Relaxed structures from a DFT study of interstitial P in Ta2O5 (C2/c)

They can include metastable forms and reference structures, such as a clean host or a free molecule. Learned potentials proposed many of the starting structures, and made any amorphous part.

A periodic cell (O120PTa48, charge -3), relaxed in r2SCAN:
169
Lattice="-12.8228 0 -0.0563 -3.7247 7.3006 -10.7666 -3.7247 -7.3006 -10.7666" pbc="T T T"
O -17.801 -0.382 -20.875
O -7.774 0.467 -20.182
O -10.593 -0.379 -19.548
O -13.09 0.269 -19.022
O -15.949 -0.284 -18.725
O -12.067 -2.092 -18.179
O -18.456 0.311 -18.191
Ta -10.232 -1.195 -17.605
Ta -16.641 1.217 -17.616
O -8.449 -0.497 -17.499
Ta -13.089 1.239 -17.456
O -14.865 1.937 -17.525
Ta -6.675 -1.221 -17.39
O -17.651 -2.08 -16.87
O -11.226 0.357 -16.879
O -17.642 2.776 -16.873
O -7.359 -2.722 -16.309
O -13.701 -0.245 -16.341
O -7.324 2.148 -16.28
O -10.243 2.7 -16.052
O -10.23 -2.165 -16.039
O -16.674 0.279 -16.039
O -12.735 -2.77 -15.495
O -6.318 -0.367 -15.456
O -12.736 2.095 -15.5
O -15.472 -1.881 -15.102
Ta -17.295 3.633 -14.954
Ta -10.916 -3.687 -14.942
Ta -17.268 -1.28 -14.918
Ta -10.892 1.207 -14.926
O -9.144 -4.391 -14.838
Ta -13.728 -1.227 -14.768
O -9.12 0.487 -14.834
O -15.528 2.92 -14.84
Ta -7.373 -3.665 -14.705
Ta -7.337 1.169 -14.722
Ta -13.743 3.631 -14.749
O -5.573 -2.76 -14.174
O -11.909 -0.331 -14.194
O -5.507 2.089 -14.151
O -11.928 4.527 -14.174
O -14.437 0.268 -13.652
O -8.076 -2.153 -13.637
O -8.023 2.687 -13.616
O -14.439 5.124 -13.621
O -14.423 -4.622 -13.515
O -17.334 -5.134 -13.357
O -10.93 -2.708 -13.369
O -17.3 -0.244 -13.392
O -10.89 2.173 -13.359
O -17.312 4.583 -13.373
O -16.206 -2.773 -12.92
O -7.042 -4.509 -12.799
O -13.46 -2.072 -12.81
O -7.006 0.348 -12.795
O -13.399 2.776 -12.807
O -7.008 5.192 -12.811
Ta -11.601 -6.029 -12.194
Ta -5.084 -3.536 -12.222
Ta -11.602 -1.235 -12.228
O -9.839 -0.477 -12.172
Ta -5.156 1.255 -12.222
O -16.21 1.966 -12.172
Ta -11.586 3.657 -12.226
O -9.801 4.374 -12.153
Ta -5.176 6.083 -12.214
O -9.802 -5.369 -12.143
Ta -8.064 -1.183 -12.051
Ta -14.444 1.207 -12.058
Ta -8.036 3.661 -12.054
Ta -14.438 6.095 -12.06
Ta -8.019 -6.042 -12.049
Ta -14.668 -3.49 -11.987
O -12.566 -4.526 -11.465
O -6.268 -2.077 -11.535
O -12.591 0.341 -11.491
O -6.18 2.778 -11.469
O -12.588 5.204 -11.479
O -15.067 -5.163 -10.928
O -8.725 -2.69 -10.941
O -15.101 -0.214 -10.939
O -8.697 2.173 -10.932
O -15.101 4.597 -10.935
O -8.727 7.021 -10.942
O -5.316 -4.814 -10.785
O -11.494 -2.168 -10.662
O -5.165 0.253 -10.672
O -11.559 2.696 -10.664
O -11.575 -7.036 -10.639
O -5.156 5.12 -10.64
P -3.842 -2.94 -10.163
O -13.949 -2.732 -10.174
O -7.745 -5.24 -10.094
O -7.707 -0.337 -10.148
O -14.059 2.118 -10.128
O -7.668 4.526 -10.116
Ta -12.258 -3.674 -9.56
Ta -5.716 -1.312 -9.602
Ta -5.833 -6.117 -9.546
O -10.471 0.502 -9.468
Ta -12.257 1.178 -9.539
Ta -5.834 3.631 -9.518
O -10.46 5.342 -9.452
Ta -12.223 6.058 -9.537
Ta -15.089 -6.148 -9.372
O -10.459 -4.363 -9.445
Ta -8.691 -3.649 -9.364
Ta -8.684 1.169 -9.373
O -4.052 2.932 -9.422
Ta -15.094 3.629 -9.364
Ta -8.683 6.071 -9.376
Ta -15.177 -1.22 -9.335
O -13.25 -5.233 -8.793
O -6.858 -2.796 -8.793
O -13.186 -0.389 -8.813
O -6.879 2.121 -8.793
O -13.251 4.524 -8.797
O -4.149 -1.192 -8.526
O -15.475 0.535 -8.324
O -9.381 2.723 -8.278
O -9.36 -2.149 -8.222
O -2.948 5.153 -8.219
O -2.908 -4.697 -8.129
O -5.846 -5.13 -7.98
O -12.236 -2.725 -7.964
O -6.169 -0.271 -7.973
O -12.272 2.155 -7.968
O -5.823 4.597 -7.952
O -8.35 -4.514 -7.414
O -14.734 -2.105 -7.441
O -8.491 0.42 -7.386
O -14.753 2.882 -7.385
Ta -6.52 -3.62 -6.858
Ta -12.909 -1.206 -6.876
Ta -6.495 1.176 -6.88
O -4.721 1.891 -6.784
Ta -12.897 3.676 -6.844
O -11.124 4.369 -6.805
O -4.727 -2.983 -6.694
Ta -9.364 -1.17 -6.654
O -11.153 -0.492 -6.747
Ta -9.343 3.641 -6.697
Ta -2.943 -3.641 -6.618
Ta -2.905 1.271 -6.641
O -7.536 -2.082 -6.096
O -13.905 0.349 -6.097
O -7.55 2.785 -6.095
O -3.593 -0.278 -5.569
O -10.047 -2.697 -5.538
O -10.063 2.203 -5.514
O -12.918 -2.171 -5.288
O -12.903 2.715 -5.268
O -6.528 0.286 -5.246
O -2.609 -2.784 -4.7
O -9.04 -0.324 -4.699
O -2.601 2.1 -4.679
Ta -13.593 1.207 -4.154
O -5.412 -1.913 -4.068
Ta -7.207 -1.186 -4.135
Ta -3.641 -1.219 -3.98
O -11.822 0.498 -4.042
Ta -10.07 1.275 -3.915
O -1.785 -0.355 -3.382
O -8.19 2.084 -3.392
O -4.291 0.274 -2.859
O -7.188 -0.269 -2.555
O -9.684 0.327 -2.01
O -12.493 -0.504 -1.39
O -2.525 0.251 -0.709

A periodic cell (O120PTa48, charge -1), relaxed in r2SCAN:
169
Lattice="-12.8228 0 -0.0563 -3.7247 7.3006 -10.7666 -3.7247 -7.3006 -10.7666" pbc="T T T"
O -17.814 -0.356 -20.89
O -7.801 0.464 -20.194
O -10.578 -0.336 -19.535
O -13.097 0.276 -19.016
O -15.976 -0.287 -18.732
O -18.486 0.334 -18.204
O -12.056 -2.028 -18.144
Ta -10.213 -1.184 -17.574
Ta -16.657 1.211 -17.609
O -8.43 -0.502 -17.499
O -14.879 1.93 -17.539
Ta -6.653 -1.232 -17.414
Ta -13.099 1.229 -17.439
O -17.655 -2.115 -16.895
O -11.241 0.363 -16.856
O -17.664 2.771 -16.894
O -7.348 -2.726 -16.302
O -13.747 -0.277 -16.325
O -7.348 2.157 -16.314
O -10.22 -2.15 -16.003
O -16.64 0.251 -16.048
O -10.239 2.734 -16.024
O -12.727 -2.762 -15.463
O -6.328 -0.36 -15.466
O -12.75 2.1 -15.506
Ta -17.323 3.641 -14.951
Ta -10.896 -3.633 -14.857
O -15.532 -1.96 -14.853
Ta -17.316 -1.271 -14.949
O -9.123 0.517 -14.887
Ta -10.893 1.223 -14.93
O -15.546 2.931 -14.865
O -9.129 -4.375 -14.788
Ta -13.772 3.629 -14.753
Ta -7.347 -3.691 -14.732
Ta -13.773 -1.224 -14.733
Ta -7.341 1.194 -14.748
O -11.936 -0.297 -14.171
O -5.514 2.09 -14.168
O -11.926 4.524 -14.174
O -5.491 -2.811 -14.148
O -14.498 0.292 -13.684
O -14.428 -4.587 -13.634
O -7.963 -2.193 -13.619
O -8.011 2.706 -13.627
O -14.437 5.145 -13.645
O -17.313 -5.152 -13.363
O -17.325 -0.278 -13.389
O -10.906 2.177 -13.351
O -17.316 4.61 -13.381
O -10.901 -2.674 -13.298
O -7 -4.537 -12.772
O -13.433 -2.061 -12.807
O -6.998 0.351 -12.8
O -13.445 2.796 -12.827
O -6.991 5.225 -12.779
O -9.694 -0.437 -12.433
Ta -11.576 -6.071 -12.219
Ta -5.163 -3.637 -12.192
O -16.21 -2.932 -12.162
Ta -11.534 -1.065 -12.244
Ta -5.184 1.229 -12.21
O -16.264 1.991 -12.2
Ta -11.582 3.668 -12.229
Ta -5.153 6.127 -12.22
O -9.801 -5.356 -12.118
Ta -14.423 -3.603 -12.064
Ta -8.015 -1.19 -12.07
Ta -14.497 1.258 -12.109
Ta -8.015 3.677 -12.063
O -9.799 4.369 -12.126
Ta -14.428 6.103 -12.074
Ta -8.024 -6.071 -12.044
O -12.719 0.412 -11.611
O -12.626 -4.556 -11.476
O -6.165 -2.099 -11.461
O -6.161 2.8 -11.466
O -12.589 5.225 -11.493
O -15.118 -5.145 -10.956
O -15.157 -0.262 -10.975
O -8.622 2.171 -10.958
O -15.101 4.6 -10.967
O -8.71 -2.676 -10.915
O -8.687 7.033 -10.914
O -11.728 -2.286 -10.72
O -11.638 2.685 -10.693
O -11.576 -7.028 -10.642
O -5.165 -4.607 -10.624
O -5.154 0.271 -10.637
O -5.138 5.17 -10.637
O -14.149 2.069 -10.152
O -7.679 -5.211 -10.092
O -14.148 -2.803 -10.102
O -7.647 -0.33 -10.126
O -7.66 4.538 -10.1
P -10.851 -0.868 -9.878
Ta -12.302 1.125 -9.619
Ta -5.838 -6.102 -9.506
Ta -12.301 -3.742 -9.516
Ta -5.849 -1.222 -9.511
Ta -5.801 3.686 -9.532
Ta -12.244 6.059 -9.54
Ta -15.131 -6.122 -9.402
O -10.482 -4.343 -9.429
Ta -8.686 -3.676 -9.356
O -4.098 -1.964 -9.415
Ta -15.151 -1.226 -9.401
O -4.054 2.935 -9.43
Ta -15.096 3.624 -9.398
O -10.466 5.359 -9.449
O -10.369 0.955 -9.29
Ta -8.531 1.289 -9.337
Ta -8.687 6.064 -9.345
O -13.284 -5.268 -8.805
O -6.844 -2.788 -8.783
O -6.766 2.116 -8.755
O -13.258 4.506 -8.821
O -13.451 -0.334 -8.741
O -2.956 -4.617 -8.223
O -3.068 0.259 -8.211
O -9.186 2.844 -8.236
O -2.948 5.138 -8.234
O -9.268 -2.236 -8.126
O -12.325 -2.737 -7.966
O -12.329 2.1 -7.968
O -5.825 -5.136 -7.938
O -5.858 -0.259 -7.936
O -5.829 4.625 -7.946
O -14.795 2.775 -7.451
O -8.33 -4.549 -7.411
O -14.804 -2.092 -7.429
O -8.329 0.372 -7.39
Ta -12.943 -1.192 -6.883
Ta -12.884 3.598 -6.904
Ta -6.513 -3.62 -6.838
O -11.145 -0.519 -6.799
Ta -6.491 1.245 -6.776
O -11.131 4.351 -6.784
Ta -2.96 -3.638 -6.661
O -4.736 -2.927 -6.739
Ta -2.958 1.228 -6.659
O -4.728 1.96 -6.692
Ta -9.348 -1.173 -6.626
Ta -9.329 3.706 -6.643
O -7.501 -2.074 -6.062
O -13.954 0.343 -6.115
O -7.498 2.79 -6.053
O -10.012 2.17 -5.562
O -10.039 -2.675 -5.534
O -3.636 -0.274 -5.524
O -12.95 -2.158 -5.303
O -12.918 2.697 -5.286
O -6.484 0.269 -5.221
O -2.622 -2.79 -4.7
O -9.004 -0.333 -4.71
O -2.603 2.07 -4.69
Ta -13.581 1.209 -4.18
Ta -7.165 -1.247 -4.123
O -11.799 0.498 -4.092
O -5.396 -1.955 -4.028
Ta -3.619 -1.238 -3.964
Ta -10.033 1.225 -3.981
O -1.785 -0.346 -3.384
O -8.189 2.1 -3.384
O -4.303 0.264 -2.843
O -7.177 -0.277 -2.553
O -9.686 0.347 -2.043
O -12.477 -0.475 -1.408
O -2.459 0.349 -0.696

A periodic cell (O120PTa48, charge +1), relaxed in r2SCAN:
169
Lattice="-12.8228 0 -0.0563 -3.7247 7.3006 -10.7666 -3.7247 -7.3006 -10.7666" pbc="T T T"
O -17.811 -0.401 -20.886
O -7.812 0.431 -20.174
O -10.57 -0.352 -19.516
O -13.075 0.265 -19.007
O -15.974 -0.239 -18.745
O -12.084 -2.088 -18.174
O -18.464 0.289 -18.167
Ta -10.235 -1.226 -17.553
Ta -16.623 1.295 -17.642
O -8.468 -0.492 -17.487
O -14.852 1.964 -17.546
Ta -6.707 -1.246 -17.386
Ta -13.071 1.239 -17.439
O -17.673 -2.091 -16.886
O -11.251 0.336 -16.858
O -17.624 2.789 -16.812
O -7.412 -2.736 -16.322
O -13.761 -0.256 -16.335
O -16.617 0.313 -16.067
O -7.393 2.228 -16.149
O -10.222 2.675 -16.052
O -10.233 -2.171 -15.985
O -12.757 -2.78 -15.495
O -6.336 -0.346 -15.477
O -12.737 2.088 -15.499
Ta -17.282 -1.155 -15.001
Ta -10.974 -3.675 -14.899
O -15.53 -1.918 -14.92
Ta -10.899 1.204 -14.907
Ta -17.287 3.615 -14.89
O -9.2 -4.43 -14.836
Ta -7.461 -3.719 -14.763
Ta -13.764 -1.212 -14.762
O -9.138 0.466 -14.793
O -15.518 2.912 -14.811
Ta -7.366 1.172 -14.672
Ta -13.746 3.636 -14.742
O -5.56 -2.756 -14.264
O -11.924 -0.346 -14.173
O -11.915 4.518 -14.164
O -5.504 2.083 -14.108
O -14.442 -4.58 -13.666
O -8.03 -2.195 -13.613
O -14.439 0.274 -13.642
O -8.029 2.676 -13.55
O -14.421 5.131 -13.632
O -17.345 -5.142 -13.403
O -17.33 -0.265 -13.387
O -10.932 -2.716 -13.329
O -10.9 2.172 -13.343
O -17.305 4.587 -13.32
O -7.018 -4.515 -12.82
O -13.441 -2.071 -12.81
O -13.406 2.772 -12.8
O -7.012 5.223 -12.75
O -7 0.322 -12.747
Ta -5.223 -3.485 -12.501
O -16.288 -2.844 -12.479
Ta -11.591 -6.07 -12.217
Ta -11.583 -1.196 -12.225
Ta -5.159 1.24 -12.184
Ta -11.571 3.671 -12.214
Ta -5.166 6.09 -12.188
O -9.805 -5.361 -12.116
Ta -14.455 -3.599 -12.092
O -9.805 -0.494 -12.14
Ta -14.427 1.235 -12.064
O -16.206 1.933 -12.145
O -9.799 4.381 -12.111
Ta -14.439 6.101 -12.059
Ta -8.033 -6.062 -12.028
Ta -8.043 -1.212 -12.04
Ta -8.027 3.672 -12.013
O -12.632 -4.517 -11.498
O -6.177 -2.12 -11.463
O -12.592 0.342 -11.481
O -12.591 5.207 -11.484
O -6.176 2.776 -11.435
O -15.097 -5.419 -11.174
O -15.093 -0.278 -10.954
O -15.108 4.579 -10.96
O -8.696 -2.708 -10.928
O -8.693 2.159 -10.905
O -8.665 7.053 -10.888
O -4.855 -4.574 -10.744
O -11.547 -2.171 -10.661
O -11.591 -7.027 -10.649
O -5.152 0.251 -10.626
O -11.573 2.696 -10.648
O -5.188 5.149 -10.601
P -16.137 -4.348 -10.376
O -7.573 -5.159 -10.129
O -14.022 -2.744 -10.129
O -7.67 -0.365 -10.099
O -14.087 2.079 -10.116
O -7.687 4.517 -10.066
Ta -12.246 -3.659 -9.555
Ta -5.904 -6.189 -9.499
O -10.461 -4.384 -9.461
Ta -5.83 -1.229 -9.506
Ta -12.237 1.199 -9.534
Ta -5.837 3.628 -9.496
O -10.492 5.345 -9.458
Ta -12.284 6.07 -9.533
O -4.037 -1.948 -9.415
Ta -15.082 -1.198 -9.357
O -10.468 0.479 -9.442
O -4.066 2.921 -9.41
Ta -15.109 3.624 -9.387
Ta -8.701 -3.649 -9.341
Ta -8.692 1.184 -9.349
Ta -8.742 6.031 -9.339
Ta -15.141 -6.211 -9.232
O -13.326 -5.198 -8.81
O -6.843 -2.774 -8.777
O -13.258 -0.348 -8.787
O -6.856 2.08 -8.765
O -13.274 4.513 -8.793
O -9.354 -2.168 -8.239
O -2.962 0.276 -8.216
O -9.371 2.692 -8.244
O -2.961 5.131 -8.216
O -5.808 -5.1 -8.017
O -12.238 -2.722 -7.968
O -12.25 2.158 -7.963
O -5.833 -0.268 -7.941
O -5.848 4.591 -7.92
O -2.954 -4.791 -7.848
O -8.33 -4.533 -7.431
O -14.746 -2.104 -7.437
O -8.345 0.338 -7.403
O -14.768 2.77 -7.431
Ta -12.928 3.658 -6.853
Ta -6.491 -3.624 -6.836
Ta -12.92 -1.227 -6.838
O -11.143 -0.508 -6.76
Ta -6.518 1.234 -6.819
O -11.153 4.369 -6.773
O -4.738 -2.9 -6.716
Ta -9.368 -1.2 -6.652
O -4.736 1.937 -6.726
Ta -9.385 3.651 -6.675
Ta -2.966 1.232 -6.632
Ta -2.958 -3.597 -6.512
O -7.522 -2.1 -6.086
O -13.945 0.329 -6.117
O -7.539 2.777 -6.09
O -10.033 -2.711 -5.554
O -10.043 2.154 -5.558
O -3.622 -0.284 -5.519
O -12.916 -2.172 -5.259
O -6.512 0.263 -5.256
O -12.938 2.69 -5.287
O -9.024 -0.348 -4.726
O -2.64 2.081 -4.7
O -2.587 -2.766 -4.614
Ta -13.597 1.17 -4.188
Ta -7.182 -1.233 -4.135
O -11.825 0.472 -4.076
O -5.407 -1.944 -4.03
Ta -10.06 1.199 -3.974
Ta -3.637 -1.227 -3.931
O -1.793 -0.353 -3.359
O -8.219 2.077 -3.396
O -4.304 0.277 -2.829
O -7.182 -0.263 -2.567
O -9.691 0.339 -2.049
O -12.492 -0.509 -1.397
O -2.432 0.388 -0.688

A periodic cell (O120PTa48, charge +3), relaxed in r2SCAN:
169
Lattice="-12.8228 0 -0.0563 -3.7247 7.3006 -10.7666 -3.7247 -7.3006 -10.7666" pbc="T T T"
O -17.596 -0.298 -21.047
O -8.057 0.194 -20.261
Ta -19.201 -0.514 -20.024
O -10.641 -0.337 -19.524
O -13.138 0.257 -19.029
O -15.98 -0.229 -18.827
O -12.071 -2.096 -18.175
O -18.533 0.08 -18.212
Ta -10.254 -1.208 -17.597
Ta -16.67 1.161 -17.621
O -14.924 1.904 -17.551
Ta -13.118 1.237 -17.472
O -8.47 -0.51 -17.415
Ta -6.779 -1.301 -17.042
O -11.269 0.342 -16.875
O -17.682 2.727 -16.924
O -17.692 -2.146 -16.779
O -13.772 -0.274 -16.353
O -7.336 2.142 -16.327
O -7.435 -2.86 -16.24
O -16.67 0.209 -16.065
O -10.239 -2.183 -16.03
O -10.233 2.711 -16.04
O -12.742 -2.786 -15.49
O -12.745 2.071 -15.526
O -6.35 -0.365 -15.377
Ta -10.885 1.199 -14.964
Ta -10.912 -3.666 -14.906
Ta -17.261 -1.298 -14.87
O -15.527 2.891 -14.878
Ta -17.277 3.622 -14.948
O -9.149 -4.426 -14.756
O -15.504 -1.984 -14.813
Ta -13.735 -1.228 -14.786
O -9.117 0.496 -14.825
Ta -13.746 3.602 -14.794
Ta -7.371 1.277 -14.685
Ta -7.38 -3.784 -14.589
O -11.917 -0.342 -14.19
O -5.508 2.098 -14.154
O -11.932 4.518 -14.189
O -5.507 -2.801 -14.102
O -14.445 0.265 -13.677
O -14.429 -4.62 -13.601
O -8.01 -2.183 -13.606
O -8.04 2.746 -13.628
O -14.47 5.061 -13.633
O -17.31 -5.142 -13.353
O -10.897 2.143 -13.37
O -17.296 4.613 -13.398
O -10.907 -2.683 -13.344
O -17.293 -0.264 -13.349
O -13.395 -2.06 -12.811
O -6.997 0.363 -12.786
O -13.407 2.759 -12.839
O -6.995 5.215 -12.796
O -7.001 -4.55 -12.734
Ta -11.538 -1.134 -12.276
Ta -11.557 3.622 -12.27
Ta -11.546 -6.048 -12.237
Ta -5.12 -3.635 -12.174
O -16.194 -2.905 -12.17
O -9.769 -0.462 -12.155
Ta -5.155 1.246 -12.196
O -16.206 1.979 -12.178
Ta -5.142 6.118 -12.217
O -9.793 -5.34 -12.135
Ta -14.393 -3.571 -12.092
Ta -14.447 1.229 -12.118
O -9.802 4.382 -12.148
Ta -14.358 6.108 -12.146
Ta -8.043 -6.123 -12.038
Ta -7.994 -1.194 -12.046
Ta -8.027 3.695 -12.02
O -12.583 -4.512 -11.48
O -6.17 -2.099 -11.456
O -12.592 0.366 -11.495
O -6.186 2.78 -11.47
O -12.63 5.141 -11.501
O -15.106 -0.223 -10.952
O -8.69 -2.69 -10.935
O -8.691 2.171 -10.937
O -8.708 6.998 -10.945
O -15.097 -4.945 -10.8
O -11.461 -7.088 -10.711
O -11.512 -2.098 -10.669
O -11.567 2.696 -10.674
O -5.171 5.109 -10.672
O -5.128 -4.622 -10.603
O -5.163 0.282 -10.627
O -15.233 4.996 -10.569
O -14.103 2.171 -10.175
O -7.711 -5.225 -10.101
O -14.035 -2.688 -10.142
O -7.665 -0.344 -10.103
O -7.664 4.518 -10.105
Ta -12.183 -3.537 -9.606
Ta -12.208 1.201 -9.554
Ta -12.134 6.036 -9.594
Ta -5.947 -6.045 -9.528
O -10.476 -4.374 -9.453
Ta -5.82 -1.227 -9.517
Ta -5.836 3.63 -9.527
Ta -8.709 -3.628 -9.354
O -4.043 -1.922 -9.429
Ta -15.101 -1.191 -9.382
O -10.46 0.494 -9.438
Ta -8.671 1.203 -9.367
O -4.036 2.95 -9.421
O -10.419 5.271 -9.436
P -14.931 -5.37 -9.343
Ta -15.074 3.546 -9.295
Ta -8.665 6.064 -9.345
O -13.415 -5.107 -8.851
O -6.851 -2.788 -8.786
O -13.259 -0.307 -8.802
O -6.847 2.092 -8.782
O -13.289 4.6 -8.754
O -2.935 -4.459 -8.326
O -9.373 -2.15 -8.251
O -9.361 2.701 -8.25
O -2.938 0.307 -8.206
O -3.029 5.19 -8.082
O -12.235 -2.674 -7.986
O -12.281 2.21 -8.003
O -5.829 4.627 -7.975
O -5.829 -5.151 -7.931
O -5.834 -0.27 -7.943
O -8.356 -4.527 -7.426
O -14.757 -2.072 -7.435
O -8.344 0.35 -7.418
O -14.791 2.828 -7.436
Ta -12.919 -1.18 -6.858
Ta -6.519 -3.622 -6.846
O -4.719 -2.944 -6.751
O -11.142 -0.474 -6.761
Ta -6.508 1.229 -6.829
Ta -12.885 3.691 -6.836
Ta -9.372 -1.179 -6.671
O -4.732 1.942 -6.723
Ta -9.354 3.654 -6.68
O -11.131 4.4 -6.745
Ta -2.947 -3.588 -6.579
Ta -2.971 1.22 -6.604
O -7.524 -2.087 -6.104
O -13.933 0.355 -6.111
O -7.531 2.775 -6.087
O -10.033 -2.7 -5.572
O -10.057 2.17 -5.569
O -3.629 -0.288 -5.538
O -12.924 -2.186 -5.311
O -6.507 0.262 -5.264
O -12.903 2.682 -5.291
O -2.609 -2.79 -4.74
O -9.021 -0.341 -4.736
O -2.605 2.06 -4.67
Ta -7.176 -1.236 -4.154
Ta -13.568 1.196 -4.164
O -5.398 -1.95 -4.06
O -11.802 0.472 -4.058
Ta -10.036 1.208 -4.006
Ta -3.635 -1.233 -3.945
O -1.78 -0.351 -3.383
O -8.205 2.091 -3.403
O -4.316 0.275 -2.879
O -7.179 -0.254 -2.597
O -9.676 0.324 -2.077
O -12.443 -0.487 -1.34
O -2.487 0.337 -0.725

A periodic cell (O120PTa48, charge +5), relaxed in r2SCAN:
169
Lattice="-12.8228 0 -0.0563 -3.7247 7.3006 -10.7666 -3.7247 -7.3006 -10.7666" pbc="T T T"
O -17.859 -0.406 -20.909
O -7.789 0.497 -20.173
O -10.558 -0.333 -19.526
O -13.089 0.285 -19
O -15.966 -0.297 -18.754
O -12.019 -2.085 -18.201
O -18.477 0.335 -18.211
Ta -16.632 1.19 -17.653
Ta -10.225 -1.154 -17.581
O -8.439 -0.474 -17.492
O -14.875 1.94 -17.533
Ta -6.685 -1.19 -17.401
Ta -13.11 1.252 -17.397
O -17.635 -2.09 -16.898
O -11.242 0.351 -16.839
O -17.629 2.774 -16.818
O -7.318 -2.712 -16.31
O -13.757 -0.263 -16.313
O -7.354 2.163 -16.319
O -16.645 0.257 -16.066
O -10.214 -2.163 -16.036
O -10.252 2.723 -15.981
O -12.726 -2.768 -15.494
O -6.329 -0.35 -15.468
O -12.752 2.09 -15.486
Ta -17.311 3.545 -15.017
Ta -10.874 -3.645 -14.916
O -15.533 -1.943 -14.852
Ta -17.292 -1.243 -14.943
Ta -10.906 1.202 -14.893
O -9.111 -4.373 -14.817
Ta -13.746 -1.244 -14.75
O -9.139 0.484 -14.82
Ta -7.368 1.192 -14.773
O -15.546 2.914 -14.836
Ta -7.34 -3.657 -14.723
Ta -13.755 3.644 -14.746
O -11.946 -0.333 -14.153
O -5.524 2.08 -14.152
O -5.499 -2.764 -14.133
O -11.934 4.517 -14.147
O -14.424 -4.575 -13.651
O -14.424 5.166 -13.653
O -8.022 -2.168 -13.609
O -14.467 0.288 -13.618
O -8.027 2.686 -13.619
O -17.344 -5.168 -13.354
O -17.221 -0.232 -13.364
O -10.9 -2.696 -13.328
O -10.92 2.153 -13.304
O -17.083 4.325 -13.037
O -7.003 -4.526 -12.77
O -13.425 -2.072 -12.799
O -7.019 0.325 -12.765
O -13.44 2.785 -12.793
O -6.915 5.176 -12.785
Ta -11.567 -5.992 -12.261
O -9.792 -5.323 -12.154
Ta -5.166 -3.632 -12.182
O -16.22 -2.923 -12.16
Ta -11.581 -1.223 -12.227
Ta -5.314 1.078 -12.22
Ta -11.566 3.643 -12.214
Ta -14.449 -3.627 -12.066
O -9.815 -0.486 -12.114
O -16.319 2.255 -12.087
Ta -8.022 3.633 -12.057
O -9.787 4.362 -12.113
Ta -14.369 6.182 -12.118
Ta -8.042 -6.03 -12.023
Ta -8.081 -1.28 -11.994
Ta -14.377 1.202 -12.048
O -12.593 -4.499 -11.485
O -12.653 0.376 -11.489
O -6.139 2.754 -11.482
P -16.683 3.776 -11.543
O -12.673 5.193 -11.476
O -6.192 -2.095 -11.443
O -15.292 4.412 -11.159
O -15.093 -5.142 -10.955
O -8.72 -2.747 -10.915
O -15.2 -0.197 -10.935
O -8.636 2.18 -10.896
O -4.93 4.901 -10.87
O -8.668 7.043 -10.925
O -11.599 -6.998 -10.676
O -5.171 -4.591 -10.603
O -11.6 -2.141 -10.633
O -5.179 0.255 -10.601
O -11.598 2.702 -10.633
O -7.677 -5.225 -10.086
O -14.103 -2.753 -10.119
O -7.69 -0.362 -10.084
O -14.106 2.115 -10.097
O -7.562 4.565 -10.106
O -4.02 3.085 -9.866
Ta -12.205 6.125 -9.611
Ta -12.27 -3.651 -9.522
Ta -5.853 -1.275 -9.481
Ta -12.271 1.205 -9.502
Ta -5.987 3.615 -9.454
O -10.457 5.369 -9.479
Ta -15.117 -6.103 -9.384
Ta -5.824 -6.045 -9.44
O -10.494 -4.373 -9.434
O -4.064 -1.941 -9.395
Ta -15.124 -1.219 -9.38
O -10.497 0.491 -9.448
Ta -8.721 -3.693 -9.306
Ta -8.727 1.155 -9.345
Ta -8.702 6.139 -9.323
Ta -14.965 3.61 -9.136
O -13.271 -5.22 -8.797
O -6.864 -2.799 -8.751
O -13.278 -0.333 -8.782
O -6.827 2.07 -8.752
O -13.28 4.519 -8.829
O -9.33 2.714 -8.262
O -2.991 5.149 -8.252
O -2.944 -4.596 -8.197
O -9.37 -2.159 -8.237
O -2.962 0.272 -8.185
O -5.769 4.61 -7.961
O -5.82 -5.122 -7.867
O -12.276 -2.711 -7.932
O -5.857 -0.293 -7.916
O -12.281 2.203 -7.945
O -8.351 -4.519 -7.39
O -14.77 -2.078 -7.413
O -8.357 0.361 -7.409
O -14.824 2.778 -7.438
Ta -6.526 -3.607 -6.779
Ta -12.928 -1.218 -6.817
Ta -6.503 1.188 -6.788
O -4.735 1.939 -6.763
Ta -12.8 3.727 -6.81
O -11.079 4.432 -6.756
O -4.74 -2.899 -6.707
Ta -9.385 -1.196 -6.664
O -11.163 -0.494 -6.748
Ta -9.291 3.664 -6.687
Ta -2.985 -3.608 -6.65
Ta -3.008 1.139 -6.562
O -7.543 -2.067 -6.066
O -13.938 0.355 -6.097
O -7.516 2.777 -6.086
O -10.041 -2.702 -5.552
O -10.047 2.184 -5.602
O -3.657 -0.322 -5.496
O -12.869 2.747 -5.256
O -12.947 -2.147 -5.199
O -6.484 0.267 -5.207
O -9.019 -0.325 -4.716
O -2.598 2.073 -4.688
O -2.601 -2.805 -4.642
Ta -13.555 1.253 -4.205
Ta -7.229 -1.22 -4.111
O -11.803 0.51 -4.084
O -5.441 -1.973 -4.014
Ta -10.043 1.251 -4.024
Ta -3.692 -1.315 -3.916
O -1.685 -0.437 -3.388
O -8.189 2.101 -3.406
O -4.204 0.228 -2.793
O -7.205 -0.259 -2.542
O -9.705 0.381 -2.058
Ta -1.481 -1.004 -1.552
O -12.489 -0.518 -1.397
O -2.416 0.327 -0.634
